Relaxed surfaces of Pt3Te8 (R-3)

Miller indices refer to the conventional cell with roughly a = 9.5 Å, c = 10.9 Å. A slab's termination, or an adsorbate's site, needn't be the most stable one. Unless it was free, the lattice is the bulk crystal's, which may come from another functional.

A (10-10) slab (24 Pt and 64 Te atoms), relaxed in RPBE with the first 32 atoms held:
88
Lattice="9.6158 0 0 0 22.4109 0 0 0 25.3634" pbc="T T F"
Te 4.808 1.623 11.294
Te 2.377 4.254 11.309
Pt 0 5.603 11.294
Te 7.239 6.951 11.279
Te 4.808 9.583 11.294
Te 4.808 12.828 11.294
Te 2.377 15.459 11.309
Pt 0 16.808 11.294
Te 7.239 18.157 11.279
Te 4.808 20.788 11.294
Te 1.202 7.989 11.957
Te 8.387 10.687 11.972
Te 1.202 19.195 11.957
Te 8.387 21.892 11.972
Pt 2.404 1.868 12.682
Pt 7.212 1.868 12.682
Pt 2.404 13.073 12.682
Pt 7.212 13.073 12.682
Te 6.036 4.254 13.391
Te 3.606 6.951 13.407
Te 6.036 15.459 13.391
Te 3.606 18.157 13.407
Te 0 2.112 14.07
Te 0 5.358 14.07
Te 7.185 7.989 14.085
Pt 4.808 9.338 14.07
Te 2.431 10.687 14.055
Te 0 13.318 14.07
Te 0 16.563 14.07
Te 7.185 19.195 14.085
Pt 4.808 20.543 14.07
Te 2.431 21.892 14.055
Te 5.821 8.424 7.821
Te 3.709 10.371 7.76
Te 5.23 15.195 7.761
Te 3.421 22.076 7.761
Te 2.249 13.542 7.972
Te 6.343 18.751 7.981
Te 7.329 0.337 8.346
Te 2.515 2.354 8.302
Te 9.565 8.871 8.528
Te 7.211 11.817 8.528
Pt 4.723 12.668 8.453
Te 0.066 20.004 8.468
Pt 5.043 1.629 8.62
Te 0.27 6.086 8.627
Te 3.218 7.038 8.621
Pt 2.798 16.051 8.617
Te 0.247 17.102 8.582
Te 6.37 3.941 8.724
Pt 7.176 16.392 9.077
Te 3.794 18.357 9.368
Pt 2.383 9.327 9.884
Pt 7.229 9.422 9.915
Pt 7.315 20.516 9.9
Pt 2.363 20.662 9.863
Te 8.31 14.371 10.443
Te 1.188 0.625 10.606
Te 8.38 3.181 10.579
Te 1.248 11.767 10.578
Te 3.56 3.173 14.785
Te 6.043 11.76 14.784
Te 3.62 14.316 14.757
Te 6.113 0.57 14.92
Pt 7.195 5.518 15.449
Pt 2.425 5.614 15.48
Pt 2.445 16.689 15.5
Pt 7.108 16.836 15.463
Te 1.014 18.994 15.996
Pt 7.248 20.96 16.286
Te 8.054 10.999 16.639
Te 1.59 7.903 16.742
Te 4.538 8.855 16.736
Pt 9.381 13.311 16.744
Pt 2.009 21.301 16.747
Te 7.213 3.124 16.836
Te 4.858 6.07 16.836
Te 4.561 20.25 16.782
Pt 0.085 2.272 16.911
Te 4.742 17.348 16.896
Te 7.095 14.604 17.018
Te 2.293 12.587 17.062
Te 2.559 1.398 17.392
Te 8.081 18.6 17.382
Te 8.603 6.517 17.542
Te 1.099 4.569 17.604
Te 1.387 15.276 17.603
Te 9.194 22.157 17.602

A (10-10) slab with H added as an adsorbate (1 H, 24 Pt and 64 Te atoms), relaxed in RPBE with the first 46 atoms held:
89
Lattice="9.6158 0 0 0 22.4109 0 0 0 25.3634" pbc="T T F"
Te 3.709 10.371 6.51
Te 5.23 15.195 6.511
Te 3.421 22.076 6.511
Te 5.821 8.424 6.571
Te 2.249 13.542 6.722
Te 6.343 18.751 6.731
Te 7.329 0.337 7.096
Te 2.515 2.354 7.052
Pt 4.723 12.668 7.203
Te 0.066 20.004 7.218
Te 9.565 8.871 7.278
Te 7.211 11.817 7.278
Te 0.247 17.102 7.332
Pt 5.043 1.629 7.37
Te 0.27 6.086 7.377
Te 3.218 7.038 7.371
Pt 2.798 16.051 7.367
Te 6.37 3.941 7.474
Pt 7.176 16.392 7.827
Te 3.794 18.357 8.118
Pt 2.383 9.327 8.634
Pt 2.363 20.662 8.613
Pt 7.229 9.422 8.665
Pt 7.315 20.516 8.65
Te 8.31 14.371 9.193
Te 8.38 3.181 9.329
Te 1.248 11.767 9.328
Te 1.188 0.625 9.356
Te 4.808 1.623 10.044
Pt 0 5.603 10.044
Te 7.239 6.951 10.029
Te 4.808 9.583 10.044
Te 4.808 12.828 10.044
Pt 0 16.808 10.044
Te 7.239 18.157 10.029
Te 4.808 20.788 10.044
Te 2.377 4.254 10.059
Te 2.377 15.459 10.059
Te 1.202 7.989 10.707
Te 8.387 10.687 10.722
Te 1.202 19.195 10.707
Te 8.387 21.892 10.722
Pt 2.404 1.868 11.432
Pt 7.212 1.868 11.432
Pt 2.404 13.073 11.432
Pt 7.212 13.073 11.432
Te 5.997 4.285 11.935
Te 3.582 6.86 11.994
Te 6.044 15.513 12.094
Te 3.457 17.951 12.105
Te 2.401 21.751 12.641
Te 0.009 5.215 12.734
Te 9.549 13.536 12.711
Pt 4.727 20.437 12.685
Te 9.614 2.279 12.769
Te 7.215 7.94 12.758
Pt 4.815 9.278 12.767
Te 9.51 16.449 12.789
Te 7.18 19.311 12.809
Te 2.461 10.685 12.92
Te 3.567 3.139 13.531
Te 6.069 11.676 13.475
Te 3.616 14.316 13.5
Te 6.127 0.73 13.739
Pt 7.182 5.456 14.067
Pt 2.413 5.579 14.145
Pt 7.086 16.902 14.219
Pt 2.377 16.646 14.256
Te 0.954 18.978 14.767
Pt 7.168 21.052 15.049
Te 8.088 11.045 15.344
Pt 1.952 21.347 15.341
Te 1.623 7.902 15.377
Te 4.535 8.766 15.431
Te 4.504 20.279 15.362
Te 7.165 3.085 15.506
Te 4.865 5.984 15.485
Pt 9.41 13.366 15.465
Pt 0.058 2.299 15.627
Te 4.7 17.388 15.606
Te 2.287 12.52 15.651
Te 7.205 14.755 15.944
Te 2.54 1.423 16.047
Te 7.955 18.691 16.122
Te 8.562 6.516 16.168
Te 1.074 4.605 16.302
Te 9.186 22.188 16.314
Te 1.449 15.247 16.415
H 7.776 15.666 17.249

A (10-10) slab with H added as an adsorbate (1 H, 24 Pt and 64 Te atoms), relaxed in RPBE with the first 46 atoms held:
89
Lattice="9.6158 0 0 0 22.4109 0 0 0 25.3634" pbc="T T F"
Te 3.709 10.371 6.51
Te 5.23 15.195 6.511
Te 3.421 22.076 6.511
Te 5.821 8.424 6.571
Te 2.249 13.542 6.722
Te 6.343 18.751 6.731
Te 7.329 0.337 7.096
Te 2.515 2.354 7.052
Pt 4.723 12.668 7.203
Te 0.066 20.004 7.218
Te 9.565 8.871 7.278
Te 7.211 11.817 7.278
Te 0.247 17.102 7.332
Pt 5.043 1.629 7.37
Te 0.27 6.086 7.377
Te 3.218 7.038 7.371
Pt 2.798 16.051 7.367
Te 6.37 3.941 7.474
Pt 7.176 16.392 7.827
Te 3.794 18.357 8.118
Pt 2.383 9.327 8.634
Pt 2.363 20.662 8.613
Pt 7.229 9.422 8.665
Pt 7.315 20.516 8.65
Te 8.31 14.371 9.193
Te 8.38 3.181 9.329
Te 1.248 11.767 9.328
Te 1.188 0.625 9.356
Te 4.808 1.623 10.044
Pt 0 5.603 10.044
Te 7.239 6.951 10.029
Te 4.808 9.583 10.044
Te 4.808 12.828 10.044
Pt 0 16.808 10.044
Te 7.239 18.157 10.029
Te 4.808 20.788 10.044
Te 2.377 4.254 10.059
Te 2.377 15.459 10.059
Te 1.202 7.989 10.707
Te 8.387 10.687 10.722
Te 1.202 19.195 10.707
Te 8.387 21.892 10.722
Pt 2.404 1.868 11.432
Pt 7.212 1.868 11.432
Pt 2.404 13.073 11.432
Pt 7.212 13.073 11.432
Te 6.014 4.297 11.941
Te 3.593 6.878 11.988
Te 6.032 15.507 12.025
Te 3.485 17.985 12.096
Te 0.023 5.226 12.733
Te 9.566 13.49 12.703
Pt 4.74 20.469 12.705
Te 2.381 21.768 12.696
Te 0 2.284 12.767
Te 7.241 7.981 12.754
Pt 4.848 9.305 12.763
Te 9.499 16.414 12.765
Te 7.185 19.304 12.786
Te 2.499 10.693 12.925
Te 3.609 3.141 13.52
Te 6.065 11.761 13.533
Te 3.617 14.304 13.508
Te 6.115 0.65 13.7
Pt 7.207 5.482 14.066
Pt 2.441 5.579 14.139
Pt 7.102 16.858 14.135
Pt 2.374 16.641 14.228
Te 0.98 18.967 14.638
Pt 7.241 21 15.007
Te 8.129 10.975 15.293
Te 1.631 7.895 15.365
Te 4.562 8.785 15.422
Pt 9.414 13.311 15.393
Te 4.598 20.211 15.4
Te 7.191 3.103 15.502
Te 4.893 6.004 15.479
Pt 2.012 21.282 15.505
Pt 0.085 2.292 15.611
Te 4.75 17.308 15.568
Te 2.311 12.563 15.705
Te 7.105 14.582 15.665
Te 2.588 1.455 16.019
Te 8.088 18.608 16.072
Te 8.596 6.52 16.168
Te 1.105 4.598 16.298
Te 9.155 22.216 16.303
Te 1.353 15.269 16.358
H 1.999 20.89 17.032

A (10-10) slab (24 Pt and 64 Te atoms), relaxed in RPBE with the first 46 atoms held:
88
Lattice="9.6158 0 0 0 22.4109 0 0 0 25.3634" pbc="T T F"
Te 3.709 10.371 6.51
Te 5.23 15.195 6.511
Te 3.421 22.076 6.511
Te 5.821 8.424 6.571
Te 2.249 13.542 6.722
Te 6.343 18.751 6.731
Te 7.329 0.337 7.096
Te 2.515 2.354 7.052
Pt 4.723 12.668 7.203
Te 0.066 20.004 7.218
Te 9.565 8.871 7.278
Te 7.211 11.817 7.278
Te 0.247 17.102 7.332
Pt 5.043 1.629 7.37
Te 0.27 6.086 7.377
Te 3.218 7.038 7.371
Pt 2.798 16.051 7.367
Te 6.37 3.941 7.474
Pt 7.176 16.392 7.827
Te 3.794 18.357 8.118
Pt 2.383 9.327 8.634
Pt 2.363 20.662 8.613
Pt 7.229 9.422 8.665
Pt 7.315 20.516 8.65
Te 8.31 14.371 9.193
Te 8.38 3.181 9.329
Te 1.248 11.767 9.328
Te 1.188 0.625 9.356
Te 4.808 1.623 10.044
Pt 0 5.603 10.044
Te 7.239 6.951 10.029
Te 4.808 9.583 10.044
Te 4.808 12.828 10.044
Pt 0 16.808 10.044
Te 7.239 18.157 10.029
Te 4.808 20.788 10.044
Te 2.377 4.254 10.059
Te 2.377 15.459 10.059
Te 1.202 7.989 10.707
Te 8.387 10.687 10.722
Te 1.202 19.195 10.707
Te 8.387 21.892 10.722
Pt 2.404 1.868 11.432
Pt 7.212 1.868 11.432
Pt 2.404 13.073 11.432
Pt 7.212 13.073 11.432
Te 6 4.285 11.945
Te 3.585 6.867 11.991
Te 6.026 15.504 12.031
Te 3.466 17.938 12.089
Te 2.4 21.75 12.646
Te 0.016 5.215 12.734
Te 9.558 13.51 12.71
Pt 4.725 20.436 12.679
Te 0 2.279 12.771
Te 7.237 7.971 12.758
Pt 4.847 9.299 12.76
Te 9.494 16.429 12.775
Te 7.178 19.312 12.798
Te 2.5 10.689 12.917
Te 3.579 3.133 13.527
Te 6.061 11.763 13.531
Te 3.612 14.298 13.513
Te 6.133 0.704 13.75
Pt 7.196 5.463 14.071
Pt 2.427 5.574 14.142
Pt 7.081 16.862 14.135
Pt 2.374 16.64 14.239
Te 0.94 18.962 14.719
Pt 7.168 21.007 15.069
Te 8.128 10.974 15.288
Pt 1.956 21.309 15.347
Te 1.633 7.897 15.367
Te 4.546 8.783 15.415
Pt 9.398 13.316 15.401
Te 4.512 20.23 15.351
Te 7.177 3.076 15.505
Te 4.881 6 15.478
Pt 0.067 2.275 15.62
Te 4.748 17.319 15.576
Te 2.295 12.571 15.73
Te 7.082 14.58 15.656
Te 2.545 1.386 16.042
Te 7.965 18.616 16.113
Te 8.584 6.5 16.175
Te 1.09 4.583 16.295
Te 9.191 22.161 16.309
Te 1.355 15.267 16.365

A (10-10) slab with S added as an adsorbate (24 Pt, 1 S and 64 Te atoms), relaxed in RPBE with the first 46 atoms held:
89
Lattice="9.6158 0 0 0 22.4109 0 0 0 25.3634" pbc="T T F"
Te 3.709 10.371 6.51
Te 5.23 15.195 6.511
Te 3.421 22.076 6.511
Te 5.821 8.424 6.571
Te 2.249 13.542 6.722
Te 6.343 18.751 6.731
Te 7.329 0.337 7.096
Te 2.515 2.354 7.052
Pt 4.723 12.668 7.203
Te 0.066 20.004 7.218
Te 9.565 8.871 7.278
Te 7.211 11.817 7.278
Te 0.247 17.102 7.332
Pt 5.043 1.629 7.37
Te 0.27 6.086 7.377
Te 3.218 7.038 7.371
Pt 2.798 16.051 7.367
Te 6.37 3.941 7.474
Pt 7.176 16.392 7.827
Te 3.794 18.357 8.118
Pt 2.383 9.327 8.634
Pt 2.363 20.662 8.613
Pt 7.229 9.422 8.665
Pt 7.315 20.516 8.65
Te 8.31 14.371 9.193
Te 8.38 3.181 9.329
Te 1.248 11.767 9.328
Te 1.188 0.625 9.356
Te 4.808 1.623 10.044
Pt 0 5.603 10.044
Te 7.239 6.951 10.029
Te 4.808 9.583 10.044
Te 4.808 12.828 10.044
Pt 0 16.808 10.044
Te 7.239 18.157 10.029
Te 4.808 20.788 10.044
Te 2.377 4.254 10.059
Te 2.377 15.459 10.059
Te 1.202 7.989 10.707
Te 8.387 10.687 10.722
Te 1.202 19.195 10.707
Te 8.387 21.892 10.722
Pt 2.404 1.868 11.432
Pt 7.212 1.868 11.432
Pt 2.404 13.073 11.432
Pt 7.212 13.073 11.432
Te 6.016 4.295 11.931
Te 3.582 6.875 12.006
Te 3.47 17.899 12.083
Te 6.094 15.52 12.209
Te 0.019 5.216 12.735
Te 9.552 13.6 12.703
Pt 4.714 20.403 12.668
Te 2.395 21.722 12.7
Te 0.01 2.274 12.759
Te 7.203 7.964 12.764
Pt 4.792 9.308 12.784
Te 9.583 16.54 12.816
Te 7.196 19.332 12.805
Te 2.405 10.678 12.891
Te 3.574 3.142 13.519
Te 6.025 11.703 13.465
Te 3.634 14.279 13.541
Te 6.16 0.754 13.749
Pt 7.2 5.462 14.068
Pt 2.419 5.581 14.149
Pt 2.369 16.635 14.23
Pt 7.226 16.94 14.255
Pt 7.241 21.068 15.012
Te 4.583 20.194 15.341
Te 1.624 7.894 15.394
Te 7.991 11.013 15.352
Pt 9.416 13.24 15.375
Pt 2.021 21.295 15.406
Te 7.2 3.075 15.499
Te 4.875 5.988 15.477
Te 4.538 8.77 15.452
Te 2.268 12.246 15.478
Pt 0.096 2.294 15.604
Te 4.744 17.158 15.68
Te 1.431 18.755 15.868
Te 2.583 1.416 15.981
Te 8.049 18.751 16.118
Te 8.576 6.502 16.181
Te 7.631 15.036 16.181
Te 1.097 4.594 16.309
S 5.259 14.456 16.303
Te 9.256 22.177 16.279
Te 1.407 15.177 16.36

A (10-10) slab with S added as an adsorbate (24 Pt, 1 S and 64 Te atoms), relaxed in RPBE with the first 46 atoms held:
89
Lattice="9.6158 0 0 0 22.4109 0 0 0 25.3634" pbc="T T F"
Te 3.709 10.371 6.51
Te 5.23 15.195 6.511
Te 3.421 22.076 6.511
Te 5.821 8.424 6.571
Te 2.249 13.542 6.722
Te 6.343 18.751 6.731
Te 7.329 0.337 7.096
Te 2.515 2.354 7.052
Pt 4.723 12.668 7.203
Te 0.066 20.004 7.218
Te 9.565 8.871 7.278
Te 7.211 11.817 7.278
Te 0.247 17.102 7.332
Pt 5.043 1.629 7.37
Te 0.27 6.086 7.377
Te 3.218 7.038 7.371
Pt 2.798 16.051 7.367
Te 6.37 3.941 7.474
Pt 7.176 16.392 7.827
Te 3.794 18.357 8.118
Pt 2.383 9.327 8.634
Pt 2.363 20.662 8.613
Pt 7.229 9.422 8.665
Pt 7.315 20.516 8.65
Te 8.31 14.371 9.193
Te 8.38 3.181 9.329
Te 1.248 11.767 9.328
Te 1.188 0.625 9.356
Te 4.808 1.623 10.044
Pt 0 5.603 10.044
Te 7.239 6.951 10.029
Te 4.808 9.583 10.044
Te 4.808 12.828 10.044
Pt 0 16.808 10.044
Te 7.239 18.157 10.029
Te 4.808 20.788 10.044
Te 2.377 4.254 10.059
Te 2.377 15.459 10.059
Te 1.202 7.989 10.707
Te 8.387 10.687 10.722
Te 1.202 19.195 10.707
Te 8.387 21.892 10.722
Pt 2.404 1.868 11.432
Pt 7.212 1.868 11.432
Pt 2.404 13.073 11.432
Pt 7.212 13.073 11.432
Te 6.017 4.305 11.924
Te 3.58 6.861 11.994
Te 6.058 15.52 12.046
Te 3.511 17.964 12.051
Te 2.409 21.765 12.647
Te 0.002 5.2 12.735
Te 7.232 7.988 12.749
Te 9.568 13.485 12.702
Pt 4.733 20.454 12.679
Te 9.578 2.273 12.788
Pt 4.84 9.303 12.759
Te 9.519 16.418 12.77
Te 7.169 19.332 12.844
Te 2.496 10.695 12.932
Te 6.069 11.754 13.533
Te 3.634 14.299 13.501
Te 3.55 3.109 13.564
Te 6.091 0.559 13.69
Pt 7.179 5.513 14.056
Pt 2.399 5.572 14.148
Pt 2.409 16.643 14.193
Pt 7.141 16.871 14.156
Te 0.983 18.988 14.528
Pt 7.25 20.953 15.123
Pt 1.931 21.382 15.244
Te 8.131 10.986 15.31
Te 1.596 7.902 15.354
Te 4.537 8.793 15.415
Pt 9.434 13.309 15.392
Te 4.613 20.157 15.364
Te 7.076 3.165 15.508
Te 4.853 6.015 15.473
Te 4.795 17.312 15.56
Pt 9.56 2.306 15.686
Te 2.331 12.569 15.7
Te 7.147 14.606 15.701
Te 2.454 1.466 15.928
Te 8.2 18.627 16.089
Te 8.564 6.549 16.166
Te 1.041 4.602 16.301
Te 1.381 15.282 16.329
Te 8.606 0.075 16.8
S 0.976 21.208 17.415

A (10-10) slab with S added as an adsorbate (24 Pt, 1 S and 64 Te atoms), relaxed in RPBE with the first 46 atoms held:
89
Lattice="9.6158 0 0 0 22.4109 0 0 0 25.3634" pbc="T T F"
Te 3.709 10.371 6.51
Te 5.23 15.195 6.511
Te 3.421 22.076 6.511
Te 5.821 8.424 6.571
Te 2.249 13.542 6.722
Te 6.343 18.751 6.731
Te 7.329 0.337 7.096
Te 2.515 2.354 7.052
Pt 4.723 12.668 7.203
Te 0.066 20.004 7.218
Te 9.565 8.871 7.278
Te 7.211 11.817 7.278
Te 0.247 17.102 7.332
Pt 5.043 1.629 7.37
Te 0.27 6.086 7.377
Te 3.218 7.038 7.371
Pt 2.798 16.051 7.367
Te 6.37 3.941 7.474
Pt 7.176 16.392 7.827
Te 3.794 18.357 8.118
Pt 2.383 9.327 8.634
Pt 2.363 20.662 8.613
Pt 7.229 9.422 8.665
Pt 7.315 20.516 8.65
Te 8.31 14.371 9.193
Te 8.38 3.181 9.329
Te 1.248 11.767 9.328
Te 1.188 0.625 9.356
Te 4.808 1.623 10.044
Pt 0 5.603 10.044
Te 7.239 6.951 10.029
Te 4.808 9.583 10.044
Te 4.808 12.828 10.044
Pt 0 16.808 10.044
Te 7.239 18.157 10.029
Te 4.808 20.788 10.044
Te 2.377 4.254 10.059
Te 2.377 15.459 10.059
Te 1.202 7.989 10.707
Te 8.387 10.687 10.722
Te 1.202 19.195 10.707
Te 8.387 21.892 10.722
Pt 2.404 1.868 11.432
Pt 7.212 1.868 11.432
Pt 2.404 13.073 11.432
Pt 7.212 13.073 11.432
Te 6.006 4.291 11.947
Te 3.575 6.794 11.949
Te 6.057 15.524 12.112
Te 3.464 17.893 12.066
Te 2.409 21.745 12.643
Te 9.615 5.129 12.725
Te 7.22 7.93 12.742
Te 9.561 13.498 12.719
Pt 4.724 20.416 12.671
Te 0 2.218 12.778
Pt 4.812 9.221 12.786
Te 9.519 16.427 12.788
Te 7.18 19.322 12.805
Te 2.443 10.575 12.964
Te 5.869 11.77 13.35
Te 3.574 3.131 13.549
Te 3.619 14.292 13.506
Te 6.147 0.75 13.767
Pt 7.198 5.451 14.087
Pt 2.379 5.591 14.088
Pt 2.385 16.636 14.236
Pt 7.108 16.895 14.22
Te 0.956 18.979 14.731
Te 1.146 7.935 14.838
Pt 7.177 21.058 15.063
Te 4.513 20.256 15.336
Pt 1.956 21.339 15.343
Te 7.193 3.074 15.532
Te 4.826 5.899 15.479
Te 4.712 8.757 15.471
Pt 9.476 13.386 15.464
Te 2.292 12.432 15.612
Te 4.705 17.361 15.594
Pt 0.092 2.287 15.657
Te 7.273 12.039 15.942
Te 2.565 1.403 16.053
Te 7.994 18.699 16.122
Te 8.555 6.543 16.184
S 6.999 9.099 16.189
Te 7.521 15.035 16.196
Te 1.135 4.599 16.297
Te 9.2 22.182 16.338
Te 1.497 15.264 16.412

A (10-10) slab with H added as an adsorbate (1 H, 24 Pt and 64 Te atoms), relaxed in RPBE with the first 46 atoms held:
89
Lattice="9.6158 0 0 0 22.4109 0 0 0 25.3634" pbc="T T F"
Te 3.709 10.371 6.51
Te 5.23 15.195 6.511
Te 3.421 22.076 6.511
Te 5.821 8.424 6.571
Te 2.249 13.542 6.722
Te 6.343 18.751 6.731
Te 7.329 0.337 7.096
Te 2.515 2.354 7.052
Pt 4.723 12.668 7.203
Te 0.066 20.004 7.218
Te 9.565 8.871 7.278
Te 7.211 11.817 7.278
Te 0.247 17.102 7.332
Pt 5.043 1.629 7.37
Te 0.27 6.086 7.377
Te 3.218 7.038 7.371
Pt 2.798 16.051 7.367
Te 6.37 3.941 7.474
Pt 7.176 16.392 7.827
Te 3.794 18.357 8.118
Pt 2.383 9.327 8.634
Pt 2.363 20.662 8.613
Pt 7.229 9.422 8.665
Pt 7.315 20.516 8.65
Te 8.31 14.371 9.193
Te 8.38 3.181 9.329
Te 1.248 11.767 9.328
Te 1.188 0.625 9.356
Te 4.808 1.623 10.044
Pt 0 5.603 10.044
Te 7.239 6.951 10.029
Te 4.808 9.583 10.044
Te 4.808 12.828 10.044
Pt 0 16.808 10.044
Te 7.239 18.157 10.029
Te 4.808 20.788 10.044
Te 2.377 4.254 10.059
Te 2.377 15.459 10.059
Te 1.202 7.989 10.707
Te 8.387 10.687 10.722
Te 1.202 19.195 10.707
Te 8.387 21.892 10.722
Pt 2.404 1.868 11.432
Pt 7.212 1.868 11.432
Pt 2.404 13.073 11.432
Pt 7.212 13.073 11.432
Te 6.014 4.286 11.946
Te 3.585 6.879 12.007
Te 6.015 15.53 11.984
Te 3.464 17.989 12.124
Te 0.023 5.236 12.738
Te 9.557 13.615 12.69
Pt 4.734 20.464 12.706
Te 2.375 21.731 12.69
Te 0.004 2.288 12.766
Te 7.229 7.966 12.769
Pt 4.837 9.308 12.77
Te 9.525 16.512 12.797
Te 7.207 19.309 12.789
Te 2.485 10.692 12.917
Te 3.586 3.134 13.518
Te 6.054 11.762 13.519
Te 3.625 14.37 13.472
Te 6.126 0.682 13.699
Pt 7.21 5.461 14.075
Pt 2.433 5.563 14.15
Pt 7.105 16.857 14.099
Pt 2.319 16.681 14.228
Pt 7.211 21.005 14.992
Te 8.202 10.842 15.065
Te 1.647 7.865 15.411
Te 4.566 8.769 15.437
Pt 9.415 13.227 15.411
Te 4.552 20.242 15.392
Pt 1.953 21.238 15.378
Te 7.191 3.076 15.504
Te 4.896 5.989 15.482
Te 2.366 12.457 15.542
Pt 0.075 2.253 15.594
Te 7.072 14.565 15.587
Te 4.756 17.367 15.593
Te 1.341 18.717 15.873
Te 2.553 1.351 15.967
Te 7.932 18.61 16.081
Te 8.596 6.472 16.202
Te 1.104 4.547 16.3
Te 1.403 15.216 16.335
Te 9.193 22.142 16.285
H 9.225 12.947 16.953

A (10-10) slab with H added as an adsorbate (1 H, 24 Pt and 64 Te atoms), relaxed in RPBE with the first 46 atoms held:
89
Lattice="9.6158 0 0 0 22.4109 0 0 0 25.3634" pbc="T T F"
Te 3.709 10.371 6.51
Te 5.23 15.195 6.511
Te 3.421 22.076 6.511
Te 5.821 8.424 6.571
Te 2.249 13.542 6.722
Te 6.343 18.751 6.731
Te 7.329 0.337 7.096
Te 2.515 2.354 7.052
Pt 4.723 12.668 7.203
Te 0.066 20.004 7.218
Te 9.565 8.871 7.278
Te 7.211 11.817 7.278
Te 0.247 17.102 7.332
Pt 5.043 1.629 7.37
Te 0.27 6.086 7.377
Te 3.218 7.038 7.371
Pt 2.798 16.051 7.367
Te 6.37 3.941 7.474
Pt 7.176 16.392 7.827
Te 3.794 18.357 8.118
Pt 2.383 9.327 8.634
Pt 2.363 20.662 8.613
Pt 7.229 9.422 8.665
Pt 7.315 20.516 8.65
Te 8.31 14.371 9.193
Te 8.38 3.181 9.329
Te 1.248 11.767 9.328
Te 1.188 0.625 9.356
Te 4.808 1.623 10.044
Pt 0 5.603 10.044
Te 7.239 6.951 10.029
Te 4.808 9.583 10.044
Te 4.808 12.828 10.044
Pt 0 16.808 10.044
Te 7.239 18.157 10.029
Te 4.808 20.788 10.044
Te 2.377 4.254 10.059
Te 2.377 15.459 10.059
Te 1.202 7.989 10.707
Te 8.387 10.687 10.722
Te 1.202 19.195 10.707
Te 8.387 21.892 10.722
Pt 2.404 1.868 11.432
Pt 7.212 1.868 11.432
Pt 2.404 13.073 11.432
Pt 7.212 13.073 11.432
Te 6.011 4.288 11.938
Te 3.586 6.861 11.999
Te 6.052 15.53 12.1
Te 3.452 17.963 12.109
Te 0.018 5.227 12.736
Te 9.544 13.582 12.704
Pt 4.725 20.439 12.697
Te 2.377 21.727 12.686
Te 0.007 2.282 12.763
Te 7.214 7.943 12.768
Pt 4.808 9.282 12.772
Te 9.541 16.506 12.803
Te 7.203 19.304 12.806
Te 2.441 10.67 12.905
Te 3.582 3.135 13.52
Te 6.047 11.681 13.465
Te 3.601 14.347 13.487
Te 6.145 0.727 13.716
Pt 7.202 5.453 14.076
Pt 2.426 5.566 14.146
Pt 2.321 16.677 14.234
Pt 7.131 16.905 14.205
Pt 7.232 21.048 14.976
Te 8.057 11.032 15.338
Te 1.616 7.882 15.369
Te 4.542 8.757 15.441
Pt 9.421 13.318 15.413
H 6.115 13.886 15.357
Te 4.556 20.275 15.374
Pt 1.964 21.247 15.397
Te 7.194 3.077 15.507
Te 4.882 5.981 15.488
Pt 0.082 2.274 15.605
Te 2.288 12.428 15.567
Te 4.675 17.414 15.616
Te 1.356 18.724 15.897
Te 2.559 1.368 15.979
Te 7.348 14.843 16.019
Te 7.958 18.693 16.11
Te 8.588 6.484 16.192
Te 1.102 4.572 16.304
Te 9.211 22.167 16.294
Te 1.464 15.19 16.401

A (10-10) slab (24 Pt and 64 Te atoms), relaxed in RPBE with the first 46 atoms held:
88
Lattice="9.6158 0 0 0 22.4109 0 0 0 25.3634" pbc="T T F"
Te 3.709 10.371 6.51
Te 5.23 15.195 6.511
Te 3.421 22.076 6.511
Te 5.821 8.424 6.571
Te 2.249 13.542 6.722
Te 6.343 18.751 6.731
Te 7.329 0.337 7.096
Te 2.515 2.354 7.052
Pt 4.723 12.668 7.203
Te 0.066 20.004 7.218
Te 9.565 8.871 7.278
Te 7.211 11.817 7.278
Te 0.247 17.102 7.332
Pt 5.043 1.629 7.37
Te 0.27 6.086 7.377
Te 3.218 7.038 7.371
Pt 2.798 16.051 7.367
Te 6.37 3.941 7.474
Pt 7.176 16.392 7.827
Te 3.794 18.357 8.118
Pt 2.383 9.327 8.634
Pt 2.363 20.662 8.613
Pt 7.229 9.422 8.665
Pt 7.315 20.516 8.65
Te 8.31 14.371 9.193
Te 8.38 3.181 9.329
Te 1.248 11.767 9.328
Te 1.188 0.625 9.356
Te 4.808 1.623 10.044
Pt 0 5.603 10.044
Te 7.239 6.951 10.029
Te 4.808 9.583 10.044
Te 4.808 12.828 10.044
Pt 0 16.808 10.044
Te 7.239 18.157 10.029
Te 4.808 20.788 10.044
Te 2.377 4.254 10.059
Te 2.377 15.459 10.059
Te 1.202 7.989 10.707
Te 8.387 10.687 10.722
Te 1.202 19.195 10.707
Te 8.387 21.892 10.722
Pt 2.404 1.868 11.432
Pt 7.212 1.868 11.432
Pt 2.404 13.073 11.432
Pt 7.212 13.073 11.432
Te 6.01 4.29 11.941
Te 3.586 6.867 11.996
Te 6.028 15.516 12.03
Te 3.447 17.944 12.112
Te 0.024 5.217 12.735
Te 9.557 13.567 12.698
Pt 4.718 20.424 12.681
Te 2.378 21.721 12.693
Te 0.009 2.276 12.764
Te 7.241 7.974 12.761
Pt 4.844 9.301 12.763
Te 9.527 16.494 12.797
Te 7.199 19.311 12.79
Te 2.483 10.672 12.896
Te 3.586 3.133 13.519
Te 6.067 11.762 13.528
Te 3.599 14.335 13.503
Te 6.157 0.725 13.74
Pt 7.211 5.458 14.069
Pt 2.433 5.567 14.146
Pt 7.121 16.866 14.121
Pt 2.313 16.66 14.242
Pt 7.232 21.017 14.994
Te 8.136 10.948 15.256
Te 1.648 7.882 15.389
Te 4.549 8.778 15.421
Pt 9.422 13.279 15.364
Te 4.564 20.237 15.354
Pt 1.968 21.237 15.39
Te 7.198 3.066 15.505
Te 4.894 5.995 15.476
Pt 0.086 2.257 15.607
Te 2.316 12.499 15.643
Te 7.123 14.584 15.641
Te 4.751 17.356 15.591
Te 1.35 18.709 15.883
Te 2.562 1.353 15.981
Te 7.95 18.627 16.087
Te 8.596 6.476 16.187
Te 1.108 4.56 16.299
Te 9.213 22.145 16.298
Te 1.368 15.2 16.375
